Relaxed structures: CoSc on amorphous HfO2

The learned potential PET-MAD made the oxide and the electrode by melting and quenching. DFT then relaxed the atoms toward forces of 0.1 eV/Å.

A periodic stack of oxide and electrode (Co34Hf42O84Sc33), relaxed in r2SCAN:
193
Lattice="10.5 0 0 0 10.5 0 0 0 24.5925" pbc="T T T"
Hf 3.75 5.729 0.083
Hf 5.214 0.154 0.222
O 8.938 2.894 0.618
O 6.828 9.059 0.723
O 1.295 2.17 0.788
Hf 6.734 7.018 0.99
O 2.579 7.116 1.093
O 10.451 7.712 1.236
O 8.653 0.398 1.437
O 3.236 4.406 1.646
O 0.541 4.683 1.581
O 5.213 5.868 1.605
O 4.425 9.476 1.717
Hf 10.2 9.585 1.892
O 5.974 1.095 1.954
O 8.295 6.405 2.282
O 1.653 9.683 2.328
Hf 1.841 3.251 2.483
Hf 10.259 6.197 2.603
Hf 8.841 2.063 2.748
Hf 3.156 8.293 2.674
Hf 6.847 9.744 2.656
O 6.402 7.816 2.948
O 2.96 1.562 3.022
Hf 4.308 5.112 3.284
O 8.745 8.893 3.303
O 10.32 0.543 3.439
Hf 4.893 1.529 3.543
O 0.015 3.035 3.502
O 5.38 3.461 3.593
O 0.968 7.233 3.833
O 7.781 0.695 3.884
O 7.931 3.296 4.022
O 3.932 6.904 3.972
Hf 1.741 0.283 4.165
O 2.639 4.146 4.154
O 5.337 10.15 4.153
Hf 7.779 7.081 4.302
O 9.359 5.644 4.438
O 2.658 9.099 4.586
O 6.248 5.687 4.739
Hf 9.155 10.248 5.132
Hf 9.646 3.731 5.26
Hf 6.368 3.723 5.448
O 5.595 1.799 5.519
O 2.403 1.564 5.612
Hf 1.187 7.926 5.697
O 6.376 8.213 5.719
O 9.098 8.158 5.672
O 0.643 9.931 5.751
O 9.509 1.713 5.868
O 4.45 4.504 6.207
Hf 4.907 6.748 6.19
Hf 5.725 10.302 6.151
Hf 2.606 3.445 6.258
O 0.741 4.202 6.401
O 2.815 7.032 6.509
O 8.086 3.89 6.582
O 7.752 10.344 6.615
O 3.973 9.883 6.931
Sc 2.136 0.399 7.415
Sc 7.839 8.274 7.436
Sc 8.341 1.664 7.635
Sc 7.775 4.976 8.323
Sc 4.728 4.367 8.412
Sc 0.454 4.402 8.51
Sc 2.392 6.829 8.54
Co 5.847 6.776 8.567
Co 10.114 7.232 8.72
Co 2.609 2.813 8.776
Sc 4.317 9.109 8.801
Co 4.474 1.435 8.942
Co 1.052 9.044 9.176
Co 6.486 2.566 9.34
Co 6.539 0.264 9.493
Co 6.678 8.519 9.783
Co 8.659 2.78 9.911
Co 2.7 0.302 9.986
Co 2.703 4.71 10.009
Sc 0.527 1.735 10.088
Co 8.26 6.872 10.083
Sc 9.115 9.655 10.095
Co 9.37 4.903 10.585
Sc 4.451 6.544 10.876
Sc 3.966 2.614 11.092
Sc 0.424 7.284 11.113
Co 2.698 8.433 11.076
Sc 6.81 4.436 11.217
Co 1.078 10.021 11.413
Sc 7.37 1.334 11.747
Sc 4.551 10.016 11.749
Sc 1.203 4.266 11.966
Co 9.462 2.916 12.126
Sc 6.983 8.044 12.306
Co 2.308 6.54 12.691
Co 3.817 4.691 12.845
Sc 9.142 5.758 13.068
Co 5.4 2.909 13.245
Co 4.462 7.748 13.219
Sc 9.498 9.438 13.531
Sc 1.129 1.52 13.605
Co 7.595 3.271 13.605
Sc 2.035 9.097 13.799
Co 4.038 1.193 13.853
Sc 5.931 5.554 14.059
Co 0.603 7.08 14.156
Sc 6.436 0.16 14.411
Co 9.818 3.477 14.434
Co 1.432 4.819 14.4
Co 8.893 1.407 14.477
Co 4.253 9.547 14.644
Co 6.123 7.998 14.907
Sc 3.184 6.534 15.132
Co 8.326 7.306 15.059
Sc 3.461 3.306 15.151
Co 8.095 4.842 15.328
Co 10.475 0.263 15.698
Co 10.409 8.499 15.754
Sc 6.474 2.844 15.88
Co 0.987 3.077 15.887
Sc 10.331 5.665 16.246
Co 4.651 0.959 16.263
Sc 8.074 9.405 16.598
Sc 2.29 0.784 16.885
Sc 9.212 2.298 17.02
Sc 6.556 6.02 17.047
Sc 4.917 8.859 16.998
O 6.813 2.77 17.926
O 8.455 0.441 17.984
Hf 4.456 3.076 18.108
O 6.545 9.257 18.151
O 0.223 5.426 18.257
Hf 1.303 3.599 18.394
O 4.898 7.264 18.43
O 3.08 4.649 18.462
Hf 6.455 0.801 18.626
O 7.625 6.765 18.638
Hf 10.243 0.054 18.781
O 2.692 2.072 18.773
O 10.256 2.181 18.939
O 1.823 10.113 19.016
O 5.611 4.689 19.128
Hf 9.317 6.08 19.476
O 10.078 8.553 19.582
Hf 4.073 5.899 19.719
Hf 6.542 8.015 19.815
O 8.73 4.221 19.965
Hf 3.429 0.63 20.065
O 7.552 1.699 20.206
O 5.356 0.122 20.307
Hf 6.804 3.558 20.274
O 2.253 6.603 20.263
Hf 1.545 8.436 20.28
O 1.039 3.671 20.625
O 7.527 9.581 20.615
O 10.031 0.423 20.827
Hf 9.854 2.504 21.047
O 3.24 9.226 20.977
O 5.112 7.25 21.073
O 8.089 7.167 21.11
O 10.406 6.296 21.156
O 3.594 4.598 21.357
Hf 9.224 8.944 21.618
Hf 1.538 5.239 21.832
Hf 6.757 0.64 21.88
O 2.787 1.416 21.873
O 5.725 2.573 21.932
O 7.176 4.701 21.985
O 0.793 8.753 22.064
O 8.265 2.239 22.478
O 9.887 4.142 22.542
Hf 3.87 3.043 22.619
Hf 4.162 8.273 22.61
Hf 8.86 5.971 22.685
O 5.376 9.872 22.927
O 8.271 10.156 22.91
O 2.692 6.779 23.031
O 0.231 1.852 23.101
O 9.362 7.811 23.346
O 2.237 4.05 23.515
Hf 6.953 3.589 23.621
O 0.417 5.878 23.735
Hf 1.9 0.754 23.808
O 2.687 9.36 23.805
O 5.015 4.108 23.976
O 5.139 7.14 24.041
Hf 0.996 7.861 24.006
Hf 9.001 1.041 24.094
O 6.715 1.416 24.079
O 3.758 1.474 24.271
Hf 0.295 3.75 24.34
O 7.683 5.483 24.348
O 0.193 10.116 24.533

A periodic stack of oxide and electrode (Co34Hf42O84Sc33), relaxed in r2SCAN:
193
Lattice="10.5 0 0 0 10.5 0 0 0 24.3021" pbc="T T T"
O 0.326 0.807 0.056
O 4.238 1.016 0.077
O 8.94 7.755 0.142
Hf 7.172 0.167 0.307
O 0.64 5.638 0.574
O 6.733 2.083 0.717
Hf 2.085 7.268 0.788
O 3.25 8.973 0.965
O 4.288 3.31 1.229
O 3.874 6.542 1.471
O 2.163 0.963 1.629
O 6.611 6.984 1.553
Hf 5.08 8.315 1.631
O 9.151 3.081 1.721
O 8.667 10.166 1.69
Hf 0.069 1.357 1.997
O 5.83 10.262 2.02
Hf 10.305 4.708 2.146
Hf 9.335 8.099 2.064
Hf 4.098 1.401 2.194
O 6.274 4.606 2.334
O 8.844 6.107 2.366
O 0.771 7.65 2.369
O 0.964 3.05 2.574
Hf 4.188 4.819 2.6
Hf 7.317 2.957 2.761
O 2.189 5.34 3.064
O 5.832 1.733 3.523
O 3.603 3.036 3.592
Hf 6.984 6.199 3.565
O 5.514 8.146 3.637
O 8.047 8.295 3.559
O 0.433 0.446 3.719
O 8.379 1.399 3.729
Hf 7.131 10.252 3.703
O 3.47 0.274 3.812
O 0.018 5.063 4.127
O 7.928 4.256 4.242
O 5.04 5.61 4.299
Hf 1.764 3.557 4.36
Hf 1.292 6.655 4.585
O 2.803 8.052 4.621
O 0.299 8.439 4.886
Hf 1.78 9.955 4.867
O 5.809 10.25 5.275
Hf 4.423 1.481 5.357
O 0.059 2.929 5.395
Hf 4.598 8.49 5.411
O 8.347 9.936 5.414
O 7.625 6.572 5.518
Hf 9.474 1.152 5.555
O 2.482 2.091 5.619
O 2.357 5.13 5.629
O 5.336 3.267 5.822
Hf 9.227 4.514 5.831
Hf 9.002 8.007 5.904
O 3.419 10.02 6.216
Hf 4.276 4.934 6.259
O 10.339 6.321 6.263
O 0.641 0.215 6.423
O 4.786 6.926 6.678
Sc 7.009 10.294 7.068
Sc 1.173 2.213 7.257
O 7.976 4.779 7.417
Sc 6.551 3.128 7.497
Sc 6.864 6.483 7.711
Co 8.782 1.724 7.875
Co 3.97 2.337 8.25
Sc 3.474 10.257 8.265
Sc 0.062 6.745 8.382
Co 8.45 8.466 8.371
Sc 0.068 9.978 8.41
Sc 3.907 6.956 8.736
Co 4.632 4.475 8.811
Co 5.803 0.999 8.927
Sc 9.001 3.987 9.126
Co 8.042 0.162 9.28
Co 2.019 1.567 9.439
Sc 1.995 4.253 9.449
Co 10.251 1.675 9.722
Co 1.979 8.762 9.766
Co 6.465 4.653 10.11
Sc 6.05 9.174 10.06
Co 1.772 6.653 10.326
Co 3.949 2.668 10.497
Co 5.756 6.741 10.499
Sc 8.2 6.996 10.658
Co 4.114 0.326 10.763
Co 10.375 5.381 10.953
Sc 6.561 2.207 11.099
Sc 1.674 0.242 11.553
Co 9.911 2.777 11.584
Co 8.244 4.59 11.582
Sc 8.858 10.451 11.582
Sc 4.353 4.948 11.687
Sc 3.522 8.168 11.705
Sc 0.299 7.816 12.029
Sc 1.806 3.342 12.331
Co 2 5.923 12.466
Co 3.902 1.912 12.632
Co 5.734 7.428 12.682
Co 8.155 2.787 12.979
Sc 5.291 10.178 13.049
Sc 10.057 5.026 13.7
Co 7.682 0.697 13.828
Sc 10.319 1.321 13.805
Sc 6.785 5.062 13.814
Co 6.015 2.318 13.919
Sc 7.893 8.234 13.927
Co 0.401 9.346 13.951
Co 2.303 0.155 14.164
Co 4.161 3.844 14.169
Co 4.433 6.141 14.2
Co 2.204 5.032 14.519
Sc 2.376 7.693 14.712
Co 4.07 1.419 14.93
Co 5.125 8.256 14.907
Co 10.048 7.506 15.207
Co 9.007 10.167 15.352
Sc 2.034 2.693 15.547
Sc 8.331 2.849 15.626
Co 8.606 5.739 15.724
Sc 6.32 0.046 15.856
Co 3.802 9.919 15.899
Sc 0.858 9.943 16.375
Sc 5.242 3.263 16.453
Sc 0.603 5.427 16.649
Sc 5.738 6.373 16.576
Sc 8.373 8.182 17.114
O 1.786 2.627 17.577
O 8.858 2.716 17.622
O 6.886 9.909 17.874
O 5.158 1.877 17.996
O 4.483 7.215 18.046
Hf 3.158 0.973 18.079
Hf 8.205 4.773 18.138
O 4.741 4.492 18.177
Hf 7.352 1.415 18.265
O 7.093 6.678 18.326
O 0.991 0.3 18.395
O 1.74 5.985 18.373
Hf 5.063 9.061 18.373
O 10.233 4.541 18.525
Hf 0.088 2.282 18.614
Hf 3.542 5.883 19.088
O 9.331 7.77 19.07
O 3.657 9.992 19.27
O 9.065 0.883 19.474
O 7.166 3.493 19.48
Hf 10.301 9.561 19.592
Hf 5.11 2.989 19.753
Hf 0.203 6.214 19.754
O 1.249 8.113 19.905
O 6.242 1.092 20.008
O 3.28 2.105 19.959
O 8.699 5.535 20.329
Hf 7.52 7.322 20.252
O 5.905 8.608 20.372
O 0.56 2.339 20.548
O 3.79 4.458 20.583
O 8.538 9.29 20.827
O 3.562 7.005 20.899
O 1.185 5.006 21.076
O 6.193 5.763 21.053
Hf 7.685 0.677 21.227
Hf 2.272 3.123 21.402
Hf 7.492 4.234 21.604
O 0.369 9.99 21.582
O 5.819 2.988 21.756
O 10.465 7.144 21.843
Hf 2.031 8.103 21.791
O 8.574 2.398 21.855
Hf 4.361 5.567 22.275
Hf 5.359 8.934 22.309
O 7.591 7.735 22.351
O 2.075 1.411 22.541
Hf 10.445 1.522 22.494
O 3.43 9.404 22.48
O 6.242 0.26 22.619
Hf 9.471 8.733 22.725
Hf 0.221 5.325 22.939
O 0.5 3.395 22.997
O 3.514 3.819 22.989
O 8.722 0.116 23.146
O 8.664 5.222 23.086
O 2.388 6.479 23.138
O 5.178 7.119 23.254
O 6.114 4.744 23.502
Hf 5.126 2.789 23.765
O 1.113 8.7 23.758
Hf 7.122 6.544 23.945
Hf 2.359 0.094 24.085
O 6.216 8.933 24.284

A periodic stack of oxide and electrode (Co34Hf42O84Sc33), relaxed in r2SCAN:
193
Lattice="10.5 0 0 0 10.5 0 0 0 23.9341" pbc="T T T"
O 6.309 0.675 0.103
Hf 0.732 4.539 0.073
Hf 2.692 0.106 0.262
O 9.385 5.62 0.354
O 0.782 0.792 0.467
Hf 5.986 9.278 0.532
O 6.897 5.327 0.807
O 10.068 3.155 0.943
O 7.302 7.785 0.969
O 1.551 6.041 1.336
O 2.47 8.74 1.276
O 7.714 2.416 1.388
O 4.181 6.149 1.384
Hf 9.535 1.075 1.514
O 4.376 0.116 1.589
O 4.835 2.697 1.665
O 2.427 3.699 1.703
Hf 8.417 4.284 1.655
Hf 0.632 7.896 1.737
O 9.992 9.55 2.064
Hf 6.147 1.353 2.345
Hf 6.041 6.542 2.281
O 5.247 8.412 2.253
O 7.603 10.376 2.368
Hf 3.175 1.953 2.784
Hf 2.964 5.327 2.904
O 2.074 0.198 3.093
Hf 3.63 9.257 3.077
O 9.503 4.625 3.305
O 7.01 4.927 3.311
O 9.877 7.194 3.313
O 2.148 7.636 3.359
O 10.036 1.706 3.487
Hf 8.649 9.085 3.615
O 7.386 7.519 3.816
O 4.606 0.701 3.919
O 3.903 3.622 3.944
O 4.707 6.045 3.929
O 6.719 2.39 4.042
O 1.38 5.225 4.188
O 1.877 2.333 4.594
Hf 0.129 3.498 4.581
Hf 8.405 5.906 4.615
Hf 0.887 0.43 4.811
Hf 5.682 4.18 4.774
O 4.394 8.682 4.842
O 0.04 9.116 4.788
Hf 0.895 7.175 4.901
O 8.083 10.269 5.177
Hf 7.97 1.823 5.568
O 8.883 3.903 5.621
O 6.604 5.853 5.825
O 9.748 6.56 6.028
Hf 4.775 7.059 6.034
O 2.397 10.347 6.026
Hf 4.579 10.43 5.966
O 10.146 1.581 6.057
O 2.458 7.185 6.191
Hf 2.912 3.169 6.25
O 4.122 4.807 6.28
O 6.484 3.293 6.478
O 1.052 4.12 6.489
O 4.16 1.757 6.916
Sc 7.431 9.725 7.183
Sc 9.733 4.129 7.567
Sc 2.478 8.863 7.564
Sc 2.521 5.685 7.722
Sc 6.091 1.868 7.899
Sc 6.383 5.013 7.885
Co 5.024 9.018 8.003
Sc 0.016 1.049 8.126
Sc 9.771 7.233 8.088
Co 1.595 3.295 8.55
Co 4.595 6.834 8.771
Sc 3.26 1.394 8.916
Co 0.733 9.078 9.249
Co 8.89 9.44 9.275
Co 8.211 1.148 9.371
Co 8.68 5.337 9.531
Co 9.831 3.13 9.834
Co 2.051 7.101 9.782
Sc 7.045 7.534 9.763
Co 7.494 3.359 9.909
Co 0.583 5.242 9.879
Co 3.883 8.689 10.024
Co 5.33 2.612 10.287
Sc 3.368 4.443 10.382
Sc 5.861 0.12 10.458
Co 6.076 5.012 10.616
Co 10.222 0.4 10.733
Co 1.312 2.32 10.708
Co 4.661 6.709 11.131
Sc 10.127 7.689 11.155
Sc 2.042 10.109 11.236
Co 8.224 9.66 11.473
Co 3.365 2.09 11.713
Sc 8.811 2.075 11.95
Sc 8.243 5.258 12.168
Sc 2.53 7.182 12.296
Sc 0.765 4.426 12.449
Sc 5.822 8.311 12.585
Sc 5.677 3.164 12.766
Co 10.1 9.864 12.96
Co 5.714 5.774 13.102
Sc 3.914 0.099 13.582
Sc 1.051 1.528 13.59
Co 3.526 5.027 13.627
Co 0.375 7.165 13.64
Sc 7.066 0.273 13.675
Co 1.676 9.117 13.748
Co 3.335 2.714 13.947
Co 9.386 3.233 14.013
Sc 8.644 7.863 14.044
Co 4.09 7.382 14.24
Co 7.319 4.892 14.558
Co 9.187 0.658 14.734
Co 7.277 2.639 14.765
Co 1.647 3.95 14.956
Co 5.27 1.519 15.296
Sc 9.796 5.302 15.333
Sc 2.138 6.481 15.505
Sc 6.125 7.071 15.682
Sc 4.771 4.093 15.82
Sc 0.345 9.387 15.85
Co 7.847 9.437 15.753
Co 5.626 9.833 15.87
Sc 3.381 9.028 16.156
Sc 10.037 2.428 16.344
Sc 2.991 1.518 16.812
Sc 7.276 1.129 16.994
O 5.706 5.687 17.15
O 9.814 4.401 17.233
O 1.852 10.213 17.247
Hf 1.48 4.233 17.64
O 3.708 3.556 17.729
O 1.196 2.183 17.758
Hf 7.738 4.841 17.828
O 2.431 6.095 17.824
Hf 8.514 8.209 17.79
O 6.999 2.967 18.049
O 10.286 9.098 18.1
O 3.666 8.284 18.176
O 9.25 1.236 18.436
Hf 1.632 8.03 18.439
Hf 4.402 6.135 18.686
Hf 5.325 9.628 18.721
Hf 0.635 0.485 18.807
O 3.797 0.92 18.861
O 6.351 0.893 18.905
O 8.504 6.472 18.854
Hf 5.094 2.603 19.05
O 7.459 9.071 19.289
O 5.779 4.716 19.402
O 8.713 4.049 19.557
O 0.915 4.533 19.633
O 5.436 7.534 19.725
Hf 8.111 2.159 19.854
O 1.798 9.536 19.895
O 0.556 7.164 20.001
O 1.16 1.538 20.5
O 3.696 5.457 20.532
Hf 9.634 5.591 20.505
O 3.638 2.816 20.675
O 6.395 2.743 20.824
O 4.598 9.838 20.76
Hf 3.086 0.738 20.916
Hf 8.113 9.232 21.146
Hf 2.165 4.243 21.167
O 7.417 0.547 21.325
O 9.979 10 21.255
Hf 5.751 4.665 21.462
Hf 4.771 7.993 21.57
Hf 0.845 8.413 21.624
O 9.093 2.447 21.676
O 7.721 5.216 21.72
O 9.156 7.47 21.815
O 2.793 7.583 21.863
O 0.391 5.122 22.067
O 1.808 10.226 22.327
Hf 0.136 1.26 22.41
O 6.752 8.573 22.494
O 5.535 6.36 22.581
Hf 7.233 1.894 22.8
O 1.532 2.893 22.82
O 3.742 1.251 22.853
O 5.598 3.378 23.059
O 2.819 4.978 23.162
Hf 7.726 6.581 23.257
O 8.915 0.806 23.546
O 4.313 8.684 23.539
O 0.856 7.786 23.592
Hf 3.708 3.027 23.922
Hf 2.947 7.012 23.865

A periodic stack of oxide and electrode (Co34Hf42O84Sc33), relaxed in r2SCAN:
193
Lattice="10.5 0 0 0 10.5 0 0 0 24.4445" pbc="T T T"
O 4.932 0.372 0.146
O 9.191 8.33 0.06
Hf 5.647 4.382 0.192
Hf 3.449 7.122 0.417
O 1.496 1.585 0.53
Hf 3.482 1.883 0.509
Hf 7.506 7.072 0.593
O 9.329 5.946 0.909
O 7.371 10.284 0.949
O 9.126 3.015 1.014
O 1.615 6.545 1.297
O 3.293 8.926 1.413
Hf 7.329 1.859 1.542
O 5.591 7.668 1.481
O 5.375 2.847 1.648
O 0.845 9.676 1.647
O 4.081 5.553 1.701
O 6.875 5.362 1.768
Hf 5.26 9.732 1.755
Hf 9.313 9.611 1.892
O 2.808 3.335 2.041
Hf 9.028 4.603 2.32
O 3.596 0.863 2.364
O 8.036 8.022 2.41
O 8.869 0.837 2.767
Hf 2.154 5.267 2.789
O 6.135 0.767 2.923
O 0.39 4.053 2.894
O 7.72 3.21 3.046
Hf 2.353 9.935 3.06
Hf 5.462 6.064 3.168
Hf 4.215 2.787 3.387
O 4.537 9.364 3.725
O 9.734 9.178 3.883
O 8.669 5.689 4.105
O 3.594 6.445 4.054
O 1.585 1.036 4.198
O 5.6 4.241 4.171
O 2.785 3.944 4.43
O 1.023 6.034 4.406
Hf 8.161 7.816 4.408
Hf 0.895 2.864 4.511
O 6.161 7.283 4.606
Hf 9.031 0.456 4.815
Hf 5.779 0.217 4.852
O 9.49 2.48 4.887
O 4.308 1.606 5.001
Hf 7.406 3.46 4.984
O 2.319 9.171 5.018
O 7.485 9.596 5.118
O 7.193 1.578 5.443
Hf 4.145 7.993 5.469
Hf 2.527 5.503 5.915
Hf 9.961 5.601 5.851
Sc 2.838 0.594 6.088
O 0.817 4.061 6.158
O 9.217 7.533 6.165
O 10.248 10.348 6.286
O 8.351 4.44 6.403
O 4.769 9.855 6.366
Hf 0.944 8.553 6.565
O 4.271 6.2 6.742
O 0.973 6.515 6.896
Co 2.081 3.189 7.477
Co 3.424 7.678 7.856
Sc 10.346 0.679 8.181
Sc 8.521 7.902 8.193
Co 2.391 1.101 8.438
Sc 8.523 3.917 8.361
Sc 4.764 10.039 8.405
Sc 4.239 5.008 8.513
Co 2.117 9.306 8.711
Co 4.207 2.326 8.857
Sc 1.208 6.359 8.909
Co 10.498 8.647 9.402
Co 6.211 3.068 9.496
Co 9.287 6.025 9.621
Co 8.437 1.957 9.879
Sc 1.762 3.307 10.078
Sc 6.866 5.574 10.345
Sc 3.733 7.687 10.338
Co 1.018 0.568 10.396
Co 6.339 0.951 10.4
Co 9.356 4.099 10.843
Sc 3.668 0.864 11.016
Co 9.129 7.708 11.046
Sc 8.943 10.242 10.955
Co 4.572 3.59 11.158
Co 3.189 5.335 11.237
Sc 6.529 8.534 11.29
Co 10.157 2.073 11.446
Sc 1.404 8.945 11.69
Sc 0.59 5.8 11.797
Co 5.128 6.369 12.019
Sc 7.132 3.058 12.083
Co 1.763 2.151 12.496
Co 5.89 0.228 12.618
Co 4.154 9.171 12.598
Co 9.805 8.332 13.095
Co 8.102 1.233 13.186
Co 2.558 4.219 13.225
Sc 8.196 6.258 13.316
Co 2.709 0.286 13.583
Sc 10.487 0.36 13.604
Sc 2.952 6.889 13.595
Sc 10.122 3.64 13.651
Sc 4.381 2.249 13.829
Co 5.532 7.737 13.783
Sc 5.493 5.026 14.109
Co 0.224 6.438 14.122
Sc 7.566 9.489 14.234
Co 7.491 3.549 14.579
Co 1.779 8.95 14.589
Co 6.483 1.474 14.909
Co 1.942 2.594 14.861
Sc 4.54 9.777 15.185
Co 1.429 0.467 15.696
Sc 8.948 1.805 15.777
Sc 10.114 8.209 15.755
Co 3.64 4.217 15.88
Co 4.067 6.526 15.856
Sc 1.533 5.294 16.058
Sc 8.904 4.9 16.177
Sc 6.268 7.292 16.46
Co 0.627 2.725 16.73
Sc 5.925 3.58 16.887
Sc 3.336 1.572 17.112
Sc 2.502 8.637 17.143
Sc 6.594 0.532 17.404
O 4.042 10.076 17.522
O 0.495 8.404 17.632
O 8.432 1.294 17.663
O 7.865 4.189 17.831
Hf 10.425 0.171 17.893
O 5.403 1.994 18.179
O 1.81 5.777 18.155
Hf 3.985 5.978 18.342
O 5.968 6.913 18.443
Hf 1.539 3.736 18.841
O 6.382 9.604 18.809
Hf 9.143 2.814 18.94
O 5.451 4.534 18.938
Hf 0.13 6.807 18.864
O 8.578 6.975 18.887
O 2.792 2 19.06
O 3.303 7.888 19.056
O 9.109 9.615 19.135
O 10.161 4.81 19.335
Hf 7.239 5.448 19.39
Hf 4.471 9.491 19.489
O 1.076 0.08 19.617
Hf 4.559 2.897 19.838
Hf 7.633 8.522 19.947
O 0.317 2.593 20.347
O 8.152 1.563 20.43
O 0.672 7.745 20.452
Hf 9.772 0.409 20.647
O 8.193 4.097 20.637
O 4.481 0.801 20.678
Hf 2.257 1.072 20.954
O 1.599 5.193 20.958
O 7.077 6.696 20.976
O 5.642 8.809 21.12
O 3.967 6.286 21.219
O 3.033 9.485 21.164
O 3.009 2.945 21.327
O 5.639 3.505 21.457
Hf 10.232 4.419 21.476
Hf 2.303 7.597 21.481
O 8.627 9.328 21.577
Hf 7.276 2.592 22.007
O 0.624 0.805 22.295
Hf 5.634 6.973 22.328
Hf 2.968 4.64 22.407
O 6.681 0.622 22.575
O 9.198 2.926 22.6
O 9.826 6.036 22.556
Hf 4.756 10.172 22.564
O 1.086 8.515 23.131
O 2.984 0.617 23.157
O 1.074 3.893 23.225
O 4.104 8.299 23.239
O 2.127 6.394 23.284
Hf 8.049 9.854 23.396
O 4.479 5.766 23.62
O 6.876 5.764 23.63
O 6.719 8.369 23.558
O 3.983 3.406 23.843
Hf 1.214 10.268 23.988
Hf 10.416 2.493 24.072
O 6.89 2.864 24.099
Hf 0.192 6.839 24.053
O 9.685 0.393 24.324
